Relaxed structures: amorphous SiO2/HfO2 with an oxide layer of 75% C and 25% Cs

Each slab has the added oxide between SiO2 below and HfO2 above. Learned potentials melted, quenched and relaxed it. DFT then relaxed only its middle, for up to 12 steps.

A slab (C6Cs2Hf24O109Si24), relaxed in r2SCAN:
165
Lattice="10.5 0 0 0 10.5 0 0 0 30" pbc="T T F"
O 0.84 8.941 5.016
O 9.098 7.178 5.259
O 5.346 7.885 5.335
O 3.725 9.862 5.279
O 8.989 4.465 5.521
O 6.382 10.398 5.47
O 1.665 0.791 5.583
O 8.192 1.866 5.676
O 2.261 3.598 5.747
O 4.191 5.452 5.712
O 6.791 5.821 5.736
Si 2.143 9.735 5.721
Si 9.937 8.491 5.795
Si 5.168 9.394 5.903
O 8.937 9.77 5.885
Si 8.383 5.905 6.005
Si 5.375 6.476 6.134
Si 7.77 0.373 6.184
Si 1.586 2.216 6.345
Si 9.028 3.075 6.373
Si 2.922 4.879 6.539
O 0.037 2.566 6.551
O 1.899 6.135 6.778
O 2.336 8.826 7.082
O 10.449 7.977 7.25
O 5.347 9.317 7.532
O 8.534 5.994 7.63
Si 1.474 7.513 7.558
O 2.355 1.893 7.732
O 5.153 6.781 7.731
O 7.542 0.557 7.779
O 8.458 3.424 7.871
O 3.437 4.273 7.97
Si 5.214 8.133 8.646
Si 8.52 4.809 8.741
Si 2.932 2.97 8.785
O 1.627 7.204 9.122
Si 7.932 0.813 9.301
O 9.55 0.869 9.441
O 3.927 8.616 9.503
O 9.868 4.931 9.636
O 4.039 2.234 9.701
O 1.712 3.414 9.74
O 7.297 4.905 9.801
O 6.316 7.816 9.804
O 0.741 9.454 10.049
O 7.198 2.046 10.074
O 7.502 10.061 10.236
Si 1.175 7.938 10.488
Si 10.438 0.23 10.646
Si 3.667 9.029 11.047
O 3.358 0.106 11.184
Si 3.845 1.649 11.216
Si 10.148 5.378 11.18
O 0.196 6.898 11.228
O 0.655 1.521 11.291
Si 1.384 2.969 11.256
Si 7.277 5.019 11.433
Si 6.243 7.758 11.445
O 2.385 8.177 11.536
Si 6.763 2.077 11.656
Si 7.995 9.982 11.798
O 0.577 4.224 11.875
O 6.247 6.191 11.859
O 4.909 8.53 11.935
O 9.603 10.029 11.85
O 5.24 1.693 11.958
O 2.795 2.624 11.988
O 8.745 5.422 11.961
O 6.936 3.604 12.128
O 7.437 8.537 12.226
O 7.565 0.913 12.47
O 9.469 7.552 14.142
C 8.776 6.826 14.725
O 6.487 9.733 14.909
Cs 1.925 7.998 14.974
O 8.044 6.093 15.247
O 7.182 2.885 15.291
O 0.639 5.348 15.39
Cs 10.307 2.255 15.662
C 6.457 10.251 15.94
C 6.561 3.34 16.157
O 8.849 9.042 16.535
O 3.902 9.411 16.506
C 0.718 5.416 16.644
O 6.424 0.345 16.945
O 5.916 3.8 17.002
O 0.763 6.59 17.231
O 0.764 4.303 17.331
C 4.38 8.922 17.529
C 9.582 9.31 17.475
O 10.447 10.3 17.451
O 5.001 7.789 17.571
O 9.568 8.619 18.632
O 4.313 9.59 18.697
O 9.986 2.126 19.026
O 1.979 2.024 19.1
O 4.728 2.084 19.122
O 4.74 5.416 19.131
O 7.221 5.482 19.129
O 7.207 2.039 19.153
O 9.949 5.491 19.206
O 1.698 9.025 19.186
O 6.912 9.04 19.229
Hf 0.721 0.435 19.325
O 1.983 5.545 19.286
Hf 0.669 7.149 19.341
Hf 5.962 7.101 19.32
Hf 0.665 3.827 19.423
Hf 5.908 0.388 19.495
Hf 5.886 3.76 19.548
O 9.668 0.149 20.587
Hf 8.614 2.034 20.6
Hf 3.32 2.051 20.645
O 4.438 7.448 20.592
Hf 8.441 8.971 20.607
Hf 3.16 9.073 20.624
Hf 8.586 5.521 20.659
Hf 3.359 5.559 20.668
O 9.701 7.376 20.807
O 4.46 0.237 20.89
O 9.708 3.752 20.931
O 4.477 3.77 20.995
O 1.914 0.32 21.077
O 7.189 0.311 21.105
O 1.954 3.745 21.089
O 7.19 3.775 21.104
O 7.162 7.234 21.075
O 1.949 7.307 21.107
O 3.079 2.029 22.77
O 8.327 2.04 22.762
O 3.081 5.535 22.769
O 8.331 5.526 22.762
O 3.077 9.031 22.77
O 8.325 9.028 22.761
O 0.553 2.034 22.956
O 5.801 2.034 22.957
O 0.556 5.534 22.961
O 5.804 5.532 22.955
O 0.551 9.034 22.956
O 5.8 9.034 22.957
Hf 6.917 0.283 23.245
Hf 6.924 3.783 23.247
Hf 6.919 7.283 23.244
Hf 1.67 0.283 23.252
Hf 1.673 3.783 23.253
Hf 1.672 7.284 23.254
Hf 9.585 2.033 24.346
Hf 9.585 5.53 24.348
Hf 9.583 9.031 24.345
Hf 4.338 2.031 24.352
Hf 4.341 5.531 24.35
Hf 4.335 9.031 24.353
O 3.044 0.281 24.724
O 8.294 0.284 24.71
O 3.049 3.784 24.722
O 8.296 3.785 24.723
O 3.047 7.284 24.726
O 8.295 7.28 24.714
O 0.234 0.282 24.774
O 5.487 0.283 24.777
O 0.238 3.781 24.776
O 5.491 3.782 24.775
O 0.236 7.284 24.777
O 5.489 7.281 24.773

A slab (C6Cs2Hf24O109Si24), relaxed in r2SCAN:
165
Lattice="10.5 0 0 0 10.5 0 0 0 31" pbc="T T F"
O 9.739 0.756 5.478
O 1.187 9.284 5.607
O 9.006 8.667 5.806
O 8.738 3.546 5.905
O 8.251 6.157 5.889
Si 10.173 9.781 6.064
O 3.973 8.956 6.207
O 6.047 0.08 6.323
O 2.245 6.961 6.264
Si 9.345 2.083 6.388
O 5.645 2.652 6.414
O 3.972 4.904 6.414
O 6.487 8.022 6.476
Si 2.411 8.58 6.479
Si 8.047 7.609 6.603
Si 8.325 4.835 6.826
O 3.032 2.526 6.932
Si 5.438 9.182 6.882
Si 4.377 3.445 7.046
Si 6.451 1.424 7.126
O 0.265 2.458 7.054
O 8.058 1.578 7.249
Si 2.793 5.747 7.193
Si 1.647 2.975 7.687
O 1.712 4.614 7.665
O 6.914 4.845 7.673
O 10.213 9.863 7.685
O 9.506 5.06 7.939
O 2.159 9.079 8.015
O 8.411 7.379 8.212
O 3.34 6.514 8.505
O 5.422 9.258 8.525
O 4.755 3.789 8.606
O 0.404 7.352 8.608
Si 0.667 8.96 8.629
O 5.941 1.275 8.659
Si 9.608 6.411 8.837
O 1.731 2.239 9.116
Si 6.05 4.673 9.054
Si 5.891 10.427 9.557
O 5.413 5.961 9.873
O 7.106 3.922 10.016
Si 3.85 6.49 10.022
O 0.383 9.514 10.077
O 7.358 10.161 10.244
O 9.68 5.912 10.389
Si 1.604 2.422 10.703
O 4.857 0.184 10.777
O 0.385 3.495 10.849
O 3.598 7.933 10.772
O 2.92 5.479 10.894
O 3.11 2.762 11.215
O 1.105 1.097 11.486
Si 7.316 3.43 11.54
Si 10.098 4.759 11.485
Si 0.44 10.131 11.544
O 7.814 1.894 11.606
Si 7.843 0.271 11.689
O 8.629 4.286 12.113
O 9.364 10.248 12.055
O 5.772 3.581 12.159
Si 2.97 8.381 12.24
O 1.508 9.133 12.296
Si 5 0.137 12.406
Si 4.198 3.056 12.403
O 0.786 5.313 12.509
Si 2.436 5.47 12.461
O 6.604 10.384 12.718
O 4.082 9.379 12.91
O 4.469 1.555 13.027
O 2.809 6.96 13.046
O 3.401 4.309 13.151
O 2.103 2.254 15.171
O 7.861 2.309 15.36
Cs 4.975 6.493 15.377
O 8.13 9.728 15.37
C 1.213 2.711 15.747
C 7.884 3.357 15.865
C 7.196 10.013 16.01
O 2.66 4.914 16.176
O 0.255 3.087 16.288
O 7.88 4.42 16.341
O 6.247 10.297 16.623
O 2.511 7.088 16.689
C 2.278 5.865 16.913
Cs 10.397 8.176 17.061
O 7.31 7.45 17.247
O 0.997 0.561 17.991
O 9.218 0.622 18.018
O 1.536 5.572 18.016
O 5.66 6.363 18.3
C 6.793 6.986 18.259
C 10.377 0.966 18.41
O 10.407 1.66 19.548
O 7.423 7.077 19.456
O 6.791 1.599 19.833
O 10.319 6.826 19.847
O 3.437 1.51 19.855
O 3.381 4.248 19.875
O 10.289 4.309 19.94
O 3.332 6.748 19.865
O 3.421 9.536 19.9
O 6.829 9.611 19.883
O 6.906 4.502 19.979
Hf 1.587 5.617 20.013
O 10.368 9.666 20.024
Hf 1.767 0.274 20.146
Hf 8.488 0.341 20.137
Hf 4.958 5.505 20.098
Hf 5.124 0.386 20.3
Hf 8.709 5.576 20.309
Hf 3.349 2.924 21.386
Hf 6.857 2.989 21.371
Hf 10.402 2.97 21.418
O 5.275 7.037 21.4
Hf 3.377 8.131 21.36
Hf 6.92 8.24 21.393
Hf 10.39 8.19 21.391
O 1.56 1.748 21.533
O 8.674 1.812 21.503
O 1.604 7.058 21.592
O 5.129 1.796 21.724
O 8.579 7.029 21.703
O 1.619 4.288 21.817
O 5.098 4.302 21.832
O 1.694 9.556 21.829
O 8.558 9.598 21.828
O 8.633 4.299 21.905
O 5.154 9.559 21.865
O 3.383 3.162 23.52
O 6.871 3.16 23.524
O 10.358 3.161 23.518
O 3.393 8.414 23.513
O 6.883 8.411 23.518
O 10.373 8.412 23.516
O 3.378 0.441 23.707
O 6.877 0.441 23.716
O 10.374 0.44 23.709
O 3.381 5.689 23.717
O 6.877 5.69 23.722
O 10.375 5.687 23.716
Hf 1.626 4.581 24.001
Hf 5.128 4.576 24.009
Hf 8.623 4.575 24.007
Hf 1.627 9.831 23.993
Hf 5.129 9.826 23.997
Hf 8.625 9.826 24
Hf 3.375 1.912 25.102
Hf 6.873 1.913 25.109
Hf 10.37 1.913 25.101
Hf 3.384 7.167 25.101
Hf 6.881 7.167 25.108
Hf 10.379 7.165 25.102
O 1.624 0.772 25.519
O 5.12 0.766 25.524
O 8.626 0.767 25.527
O 1.617 3.211 25.468
O 5.122 3.209 25.486
O 8.616 3.21 25.485
O 1.63 6.025 25.525
O 5.128 6.021 25.533
O 8.632 6.019 25.531
O 1.634 8.465 25.465
O 5.134 8.463 25.477
O 8.63 8.462 25.479

A slab (C6Cs2Hf24O109Si24), relaxed in r2SCAN:
165
Lattice="10.5 0 0 0 10.5 0 0 0 30" pbc="T T F"
O 0.157 7.94 5.146
O 8.508 2.124 5.178
O 2.84 7.321 5.228
O 8 7.351 5.189
O 0.565 1.267 5.333
O 2.162 9.77 5.342
O 5.884 2.443 5.418
O 5.411 6.386 5.393
O 3.276 1.653 5.549
O 7.429 4.682 5.546
O 9.048 9.944 5.544
Si 1.643 8.293 5.725
Si 9.534 1 5.811
Si 9.2 8.319 5.795
Si 7.337 3.072 5.852
Si 6.974 6.236 5.865
Si 1.981 0.748 5.958
Si 3.934 6.487 6.087
O 3.195 5.057 6.313
Si 4.66 1.943 6.367
O 4.979 0.571 7.183
O 1.437 8.235 7.322
O 9.583 1.3 7.415
O 9.196 7.953 7.398
O 7.467 2.858 7.46
O 4.41 3.12 7.457
O 7.012 6.582 7.466
O 4.149 7.168 7.529
O 1.915 0.639 7.603
Si 3.121 4.091 7.6
O 1.792 3.168 7.732
O 7.395 0.229 8.03
Si 8.22 1.629 8.218
Si 5.835 0.018 8.436
Si 8.152 7.243 8.426
Si 1.863 1.843 8.695
O 5.339 9.065 8.783
O 3.349 5.127 8.905
Si 1.332 8.284 8.941
Si 3.845 6.696 9.046
O 8.639 5.846 9.225
O 2.758 7.79 9.56
O 0.798 9.693 9.559
O 5.673 0.985 9.726
O 3.098 1.589 9.715
O 0.639 2.02 9.742
O 8.479 2.015 9.696
O 0.35 7.211 9.7
O 7.53 8.117 9.657
O 5.1 6.949 10.11
Si 5.97 8.335 10.081
O 0.111 4.454 10.468
Si 9.041 5.044 10.602
Si 0.593 3.024 11.037
Si 0.323 10.122 11.088
O 8.123 3.86 11.201
O 9.414 0.353 11.302
Si 5.78 0.622 11.284
Si 2.843 1.422 11.322
Si 8.534 2.036 11.301
Si 0.191 7.158 11.319
O 5.913 9.437 11.319
O 1.726 0.288 11.701
O 9.361 6.302 11.673
O 2.079 2.847 11.759
O 7.097 1.369 11.906
O 0.144 8.678 11.892
O 4.327 1.089 11.956
O 9.961 2.528 12.098
O 1.501 6.507 12.095
O 3.542 8.017 13.342
Si 2.297 6.888 13.417
C 4.417 6.991 13.617
Cs 8.07 9.053 13.643
O 3.617 5.886 13.72
O 5.599 7.054 13.734
O 7.002 3.036 14.131
O 1.217 7.03 14.61
O 5.231 10.476 14.699
C 4.129 0.332 14.794
Cs 0.594 3.262 14.827
O 3.032 0.713 14.901
C 6.757 2.882 15.246
O 8.279 5.334 15.494
O 8.195 0.706 15.567
C 7.689 6.215 15.949
C 1.357 7.304 15.986
O 7.049 7.13 16.297
O 6.454 2.799 16.375
O 2.523 7.41 16.409
O 0.235 7.377 16.535
C 8.665 0.946 16.679
O 9.853 1.466 16.831
O 7.986 0.731 17.803
O 4.905 0.939 18.398
O 1.532 3.436 18.413
O 8.473 6.096 18.357
O 4.997 6.179 18.368
O 5.005 8.642 18.438
O 1.61 0.957 18.459
O 8.502 3.212 18.532
O 4.933 3.409 18.506
O 1.484 6.164 18.479
O 8.481 8.597 18.461
O 1.472 8.663 18.545
Hf 6.62 2.165 18.738
Hf 10.413 2.199 18.716
Hf 10.253 7.34 18.741
Hf 3.209 7.365 18.7
Hf 6.717 7.329 18.78
Hf 3.262 2.09 18.916
O 10.089 0.639 19.932
Hf 8.494 4.735 19.925
Hf 4.974 4.827 19.948
Hf 8.451 9.926 19.945
Hf 4.978 10.001 19.914
Hf 1.49 4.81 19.97
Hf 1.483 10.023 19.952
O 6.799 0.66 20.079
O 3.252 5.944 20.196
O 6.748 5.91 20.21
O 10.202 5.906 20.204
O 3.262 0.658 20.322
O 3.207 3.41 20.448
O 6.705 3.384 20.393
O 10.289 3.393 20.408
O 3.251 8.637 20.37
O 6.722 8.618 20.402
O 10.209 8.636 20.415
O 1.483 4.536 22.087
O 4.98 4.543 22.084
O 8.482 4.537 22.082
O 1.484 9.784 22.086
O 4.981 9.791 22.082
O 8.479 9.787 22.083
O 1.481 2.007 22.279
O 4.981 2.014 22.277
O 8.482 2.01 22.279
O 1.481 7.257 22.28
O 4.981 7.264 22.283
O 8.482 7.259 22.273
Hf 3.23 3.127 22.568
Hf 6.732 3.128 22.565
Hf 10.232 3.124 22.568
Hf 3.23 8.376 22.57
Hf 6.732 8.378 22.566
Hf 10.232 8.373 22.565
Hf 1.481 0.537 23.67
Hf 4.981 0.541 23.667
Hf 8.48 0.539 23.668
Hf 1.48 5.787 23.672
Hf 4.981 5.791 23.671
Hf 8.481 5.79 23.666
O 3.232 4.495 24.043
O 6.731 4.496 24.039
O 10.231 4.494 24.039
O 3.232 9.745 24.043
O 6.731 9.746 24.041
O 10.229 9.743 24.037
O 3.23 1.687 24.094
O 6.73 1.688 24.092
O 10.231 1.685 24.097
O 3.229 6.937 24.098
O 6.734 6.938 24.093
O 10.228 6.936 24.094

A slab (C6Cs2Hf24O109Si24), relaxed in r2SCAN:
165
Lattice="10.5 0 0 0 10.5 0 0 0 31" pbc="T T F"
O 2.934 7.616 5.375
O 2.021 5.082 5.529
O 2.283 10.496 5.743
O 10.009 3.853 5.894
O 4.697 5.555 5.933
O 1.854 2.555 6.149
O 7.084 4.106 6.15
Si 3.159 6.142 6.059
Si 1.091 3.98 6.327
Si 2.674 8.983 6.257
O 6.705 0.15 6.508
Si 2.622 1.268 6.727
O 4.266 1.364 6.715
Si 8.585 3.684 6.74
O 9.384 10.019 6.704
Si 6.032 5.204 6.823
O 4.204 9.258 6.835
Si 5.177 0.056 7.114
O 8.49 2.088 7.084
O 6.965 6.523 7.077
O 1.292 8.655 7.089
Si 8.154 0.487 7.235
O 9.471 7.399 7.307
Si 10.236 8.835 7.5
O 2.877 6.383 7.646
O 1.141 4.42 7.894
O 8.774 4.814 7.921
Si 8.352 6.4 7.939
O 2.164 1.002 8.287
O 5.543 4.683 8.297
Si 2.068 5.465 8.71
O 5.476 10.496 8.677
O 8.065 0.122 8.813
O 10.206 9.215 9.081
O 8.052 6.741 9.472
O 3.186 4.72 9.578
O 1.11 6.381 9.612
Si 4.798 4.821 9.719
Si 2.405 1.025 9.888
Si 9.065 10.022 9.958
Si 5.269 0.29 10.228
O 3.948 1.229 10.308
O 1.664 2.373 10.423
O 5.141 6.208 10.516
O 2.059 10.037 10.486
O 5.145 3.623 10.738
O 9.709 0.633 10.93
O 8.29 8.907 10.883
O 5.019 9.332 10.919
Si 8.339 7.289 10.951
O 6.424 0.997 11.105
Si 0.774 6.366 11.191
O 9.762 6.79 11.505
O 0.931 4.806 11.68
Si 1.483 3.239 11.797
O 1.697 7.581 11.838
Si 1.934 9.238 11.909
Si 5.68 6.334 12.049
O 7.268 6.64 11.985
Si 4.573 3.559 12.267
Si 10.207 0.751 12.518
O 2.951 3.572 12.452
Si 4.84 9.178 12.52
O 0.528 2.238 12.663
O 0.787 9.995 12.706
Si 6.336 1.254 12.759
O 3.267 9.396 12.842
O 5.164 5.01 12.878
O 5.088 7.6 12.886
O 4.995 2.216 13.001
O 5.807 10.218 13.303
O 7.483 2.034 13.452
O 9.169 0.407 13.622
Cs 2.768 6.456 14.618
O 8.82 4.601 15.114
O 1.262 3.706 15.259
Cs 8.034 9.281 15.318
C 1.108 2.548 15.364
O 0.99 1.4 15.527
C 7.855 5.135 15.464
O 6.904 5.714 15.821
O 4.127 8.799 16.374
O 8.643 1.808 16.729
O 6.729 2.89 17.212
O 5.711 10.162 17.248
C 4.699 9.366 17.262
C 7.675 2.026 17.381
O 1.035 9.844 17.559
O 10.279 7.203 17.75
C 1.506 0.337 17.899
O 2.009 1.329 18.284
O 9.036 5.478 18.543
O 7.474 1.31 18.621
O 4.435 4.559 18.564
C 9.801 6.495 18.596
O 4.316 9.211 18.619
Hf 5.778 3.224 18.992
O 7.544 9.021 19.226
O 4.751 1.525 19.328
Hf 6.11 10.307 19.363
O 7.517 3.573 19.898
O 2.241 6.839 20.033
O 10.029 6.816 20.012
O 9.677 0.013 20.325
O 2.378 3.365 20.286
Hf 3.648 5.148 20.255
Hf 3.406 8.473 20.318
Hf 8.582 1.769 20.419
O 9.97 3.344 20.419
O 4.761 6.851 20.478
Hf 3.168 1.52 20.56
Hf 8.716 5.056 20.627
Hf 8.785 8.541 20.635
O 2.223 10.216 20.578
O 7.609 6.781 20.845
O 6.913 0.863 21.094
O 5.063 3.898 21.063
O 5.195 9.345 21.145
Hf 0.952 3.612 21.764
Hf 1.087 6.853 21.771
O 0.077 8.566 21.844
Hf 6.044 7.434 21.947
Hf 0.449 0.044 21.999
O 2.412 5.152 22.08
O 4.299 1.347 22.191
O 1.724 1.731 22.171
O 10.186 5.289 22.203
O 2.872 8.137 22.227
O 7.604 9.021 22.239
O 9.535 1.649 22.299
O 7.685 4.465 22.365
Hf 5.916 0.077 22.917
Hf 5.846 3.823 23
O 4.994 5.793 23.065
O 6.694 2.031 23.476
O 7.355 6.891 23.518
O 5.324 8.422 23.699
O 1.797 10.23 23.698
O 1.432 3.586 23.823
O 1.651 6.846 23.838
O 9.807 10.205 23.821
Hf 3.008 1.594 23.96
Hf 8.614 1.451 24.112
O 4.056 3.412 24.113
Hf 2.951 5.207 24.137
Hf 8.647 5.274 24.078
O 9.693 7.064 24.076
Hf 3.239 8.631 24.146
O 9.302 3.37 24.317
O 4.235 0.054 24.384
Hf 8.31 8.573 24.483
O 7.307 10.367 24.481
O 6.738 4.786 24.857
Hf 5.864 6.65 24.936
O 3.869 6.797 25.198
Hf 0.615 10.303 25.411
Hf 0.439 3.419 25.517
Hf 0.554 6.957 25.536
O 1.827 1.635 25.623
O 9.823 1.454 25.805
O 1.82 5.061 25.846
O 1.908 8.682 25.776
O 9.844 5.244 25.858
O 7.14 7.777 25.888
O 9.881 8.714 25.961

A slab (C6Cs2Hf24O109Si24), relaxed in r2SCAN:
165
Lattice="10.5 0 0 0 10.5 0 0 0 31" pbc="T T F"
O 0.076 7.246 5.425
O 2.615 6.814 5.601
O 3.907 4.44 6.006
O 7.717 6.801 5.955
O 5.443 2.107 6.092
O 6.523 4.466 6.143
O 1.752 9.341 6.067
O 5.176 6.732 6.244
Si 1.427 7.761 6.177
O 3.986 0.092 6.252
Si 3.738 6.014 6.434
Si 9.23 7.217 6.355
O 6.92 10.473 6.438
O 9.103 8.836 6.54
Si 5.208 3.607 6.569
Si 6.545 5.991 6.711
Si 5.449 0.635 6.771
Si 2.524 10.424 6.999
O 1.488 1.186 7.225
Si 8.323 10.082 7.208
O 9.348 0.839 7.41
O 10.342 3.313 7.439
O 9.539 5.99 7.399
O 1.266 7.563 7.794
Si 0.108 1.765 7.919
O 3.376 6.123 8.019
O 5.057 3.62 8.185
Si 10.142 4.735 8.219
O 5.37 0.556 8.391
O 6.45 5.825 8.361
O 2.964 9.984 8.518
O 7.96 9.428 8.635
O 1.083 5.178 8.83
Si 2.001 6.512 8.79
Si 5.653 4.68 9.249
Si 4.172 0.146 9.397
O 9.125 4.462 9.451
O 0.218 1.79 9.559
O 3.679 1.496 10.134
Si 8.276 9.603 10.17
O 6.611 3.862 10.255
O 4.47 5.201 10.26
O 2.203 7.148 10.254
O 7.996 0.664 10.507
O 4.687 9.618 10.536
O 9.705 9.038 10.792
Si 9.5 4.836 10.984
O 9.736 6.423 11.004
O 7.193 8.724 10.979
Si 0.331 2.258 11.131
O 0.286 3.885 11.31
Si 3.267 1.76 11.68
O 1.662 1.625 11.783
Si 4.172 4.802 11.819
Si 6.87 3.901 11.857
Si 2.332 7.266 11.872
Si 9.843 7.783 11.862
Si 8.114 1.228 12.033
O 3.627 3.291 12.028
O 9.635 1.741 12.09
O 8.312 4.593 12.052
Si 4.432 9.548 12.147
O 7.016 2.366 12.351
O 3.099 5.898 12.38
O 3.226 8.511 12.37
O 5.655 4.757 12.54
O 0.846 7.617 12.495
O 3.989 0.576 12.569
Si 7.316 8.977 12.576
O 8.585 7.964 12.956
O 5.727 8.945 12.993
O 7.838 10.455 12.995
O 0.369 10.382 14.539
C 1.048 0.807 14.695
O 1.763 1.709 14.847
O 10.118 4.613 14.789
O 9.418 2.402 15.045
C 9.666 3.542 14.977
O 3.943 4.337 15.402
Cs 6.139 6.733 15.509
O 7.448 4.259 15.565
C 3.144 4.221 16.225
O 4.231 1.033 16.541
O 3.536 7.497 16.556
Cs 0.542 6.938 16.651
C 7.441 4.241 16.824
C 3.292 0.445 16.909
O 2.285 4.124 17.014
O 2.304 10.357 17.197
O 6.284 4.283 17.436
O 8.592 4.266 17.45
C 3.957 8.011 17.605
O 5.107 8.61 17.7
O 3.226 7.976 18.709
O 3.87 2.919 19.204
O 0.439 3.022 19.248
O 0.459 5.51 19.245
O 0.309 8.274 19.232
O 7.464 0.265 19.303
O 3.898 5.432 19.278
O 7.527 8.29 19.255
O 3.902 0.017 19.383
O 0.365 0.24 19.366
O 7.412 2.995 19.375
O 7.393 5.514 19.438
Hf 5.695 4.166 19.526
Hf 9.124 4.181 19.534
Hf 5.826 9.544 19.504
Hf 2.164 4.126 19.633
Hf 2.027 9.5 19.665
Hf 9.161 9.448 19.773
O 5.476 7.98 20.707
Hf 3.925 1.573 20.787
Hf 7.405 1.641 20.844
Hf 0.393 1.666 20.823
Hf 3.855 6.736 20.796
Hf 0.379 6.82 20.777
Hf 7.376 6.875 20.805
O 5.611 2.732 21.043
O 2.178 7.99 20.993
O 2.18 2.733 21.093
O 9.18 2.756 21.065
O 5.695 0.201 21.244
O 2.141 5.431 21.249
O 9.198 5.474 21.225
O 9.163 7.998 21.158
O 2.13 0.221 21.279
O 9.143 0.234 21.316
O 5.601 5.477 21.261
O 7.399 1.361 22.95
O 0.405 6.613 22.933
O 3.888 6.613 22.934
O 7.399 6.607 22.931
O 0.402 1.366 22.952
O 3.893 1.365 22.952
O 0.401 4.083 23.145
O 3.9 4.084 23.145
O 7.4 4.079 23.136
O 0.403 9.337 23.135
O 3.899 9.338 23.135
O 7.401 9.334 23.128
Hf 2.15 5.201 23.423
Hf 5.651 5.195 23.419
Hf 9.15 5.194 23.419
Hf 2.151 10.457 23.432
Hf 5.651 10.451 23.427
Hf 9.152 10.451 23.428
Hf 0.4 2.614 24.539
Hf 3.9 2.615 24.538
Hf 7.4 2.612 24.535
Hf 0.402 7.861 24.519
Hf 3.899 7.862 24.52
Hf 7.401 7.86 24.514
O 2.149 1.318 24.914
O 5.651 1.316 24.905
O 9.15 1.314 24.907
O 2.149 6.568 24.898
O 5.649 6.567 24.885
O 9.152 6.564 24.887
O 5.653 9.007 24.946
O 9.149 9.004 24.945
O 2.15 3.763 24.958
O 5.654 3.76 24.957
O 9.147 3.759 24.956
O 2.151 9.011 24.951

A slab (C6Cs2Hf24O109Si24), relaxed in r2SCAN:
165
Lattice="10.5 0 0 0 10.5 0 0 0 30" pbc="T T F"
O 3.533 9.895 5
O 1.272 0.677 5.089
O 3.287 2.171 5.056
O 3.229 7.18 5.349
O 9.991 2.781 5.443
Si 2.821 0.724 5.603
O 2.45 4.68 5.566
O 5.011 3.895 5.744
O 9.232 0.253 5.792
Si 0.002 1.269 5.85
O 7.404 2.807 5.899
Si 3.462 3.5 5.963
Si 3.416 8.642 6.03
Si 2.376 6.126 6.261
Si 8.826 3.444 6.371
O 0.836 6.633 6.423
O 8.62 5.064 6.47
Si 6.089 3.212 6.747
O 1.993 8.897 6.826
O 7.237 9.408 6.918
O 4.726 8.61 6.964
Si 8.752 9.887 7.091
O 3.221 0.674 7.209
O 6.768 6.92 7.163
O 9.786 8.64 7.264
O 0.48 1.343 7.409
Si 0.744 7.982 7.353
O 5.498 1.942 7.569
O 3.233 3.182 7.562
Si 7.53 5.58 7.585
Si 6.188 8.374 7.581
O 6.457 4.384 7.798
O 3.021 6.167 7.776
O 9.069 2.975 7.913
Si 3.953 1.817 8.111
O 8.807 0.345 8.411
Si 9.789 1.639 8.47
O 1.123 7.561 8.889
O 8.215 5.769 9.024
Si 2.522 6.776 9.205
O 6.092 8.46 9.197
O 3.93 1.673 9.701
O 3.612 7.807 9.813
O 10.371 1.882 9.931
O 2.299 5.578 10.258
Si 7.803 5.13 10.436
Si 4.971 8.491 10.374
O 7.803 3.504 10.513
O 4.756 10.005 10.817
O 6.263 5.49 10.854
Si 4.57 1.075 11.081
O 6.014 1.747 11.421
O 8.973 5.766 11.38
Si 10.174 2.025 11.524
Si 7.398 2.505 11.74
O 5.426 7.733 11.739
Si 2.442 5.125 11.806
O 8.668 1.476 11.907
O 2.474 3.536 11.959
O 10.19 3.562 12.009
Si 5.461 6.154 12.107
O 0.941 1.341 12.23
O 3.557 1.238 12.314
O 3.9 5.696 12.333
Si 10.014 5.095 12.432
O 1.042 5.686 12.537
Si 2.279 2.149 12.836
O 7.3 3.394 13.101
O 6.393 5.841 13.408
O 9.122 5.184 13.806
Si 7.52 4.779 13.922
O 4.79 3.41 14.346
O 2.162 2.297 14.385
O 7.46 0.032 14.629
C 8.622 0.039 14.667
O 9.784 0.05 14.727
Cs 2.483 9.733 14.893
C 4.141 3.792 15.222
O 7.356 4.425 15.531
O 7.646 6.613 15.891
O 1.76 6.964 16.002
O 3.574 4.236 16.132
Cs 0.446 3.95 16.274
C 7.676 5.489 16.361
O 5.679 8.55 16.5
O 5.653 1.916 16.715
C 6.748 8.677 16.909
C 6.766 1.888 17.005
C 1.988 7.077 17.2
O 7.899 1.815 17.3
O 7.809 8.93 17.343
O 8.013 5.12 17.527
O 2.251 8.25 17.749
O 1.944 6.039 18.014
O 1.645 3.438 19.346
O 4.147 0.105 19.369
O 6.888 0.054 19.4
O 1.66 0.159 19.368
O 4.133 3.498 19.402
O 6.888 3.466 19.414
O 9.372 3.501 19.438
O 6.82 7.101 19.354
O 9.345 7.066 19.428
O 9.361 0.033 19.46
O 3.912 7.04 19.516
Hf 2.908 5.16 19.61
Hf 8.013 5.281 19.617
Hf 2.923 8.953 19.567
Hf 2.804 1.802 19.836
Hf 8.071 1.782 19.815
Hf 8.03 8.798 19.767
O 1.337 5.446 20.846
O 1.325 8.591 20.756
Hf 0.242 0.023 20.875
Hf 5.495 0.044 20.923
Hf 5.505 3.538 20.919
Hf 0.223 3.553 20.88
Hf 5.428 7.046 20.892
Hf 0.051 7.018 20.99
O 6.583 5.31 21.094
O 1.358 1.796 21.247
O 6.63 1.775 21.25
O 6.609 8.789 21.204
O 4.072 8.858 21.341
O 4.092 1.782 21.395
O 9.361 1.783 21.39
O 4.069 5.239 21.361
O 9.309 5.269 21.368
O 9.326 8.797 21.406
O 5.229 0.041 23.046
O 5.23 3.538 23.047
O 5.231 7.04 23.043
O 10.48 0.032 23.061
O 10.482 3.533 23.063
O 10.482 7.035 23.064
O 2.702 0.035 23.242
O 2.704 3.538 23.245
O 2.701 7.038 23.24
O 7.954 0.045 23.253
O 7.956 3.541 23.252
O 7.958 7.043 23.252
Hf 3.821 1.788 23.528
Hf 9.072 1.791 23.547
Hf 3.82 5.29 23.527
Hf 9.073 5.291 23.548
Hf 3.82 8.788 23.525
Hf 9.072 8.794 23.546
Hf 1.24 0.034 24.64
Hf 6.481 0.043 24.635
Hf 1.242 3.535 24.642
Hf 6.482 3.542 24.635
Hf 1.24 7.036 24.642
Hf 6.482 7.043 24.632
O 5.191 1.795 25.003
O 10.45 1.785 25.016
O 5.189 5.295 25.002
O 10.445 5.284 25.02
O 5.19 8.793 24.999
O 10.445 8.791 25.019
O 2.392 1.785 25.059
O 7.633 1.794 25.07
O 2.388 5.289 25.06
O 7.63 5.293 25.064
O 2.389 8.783 25.06
O 7.63 8.794 25.066
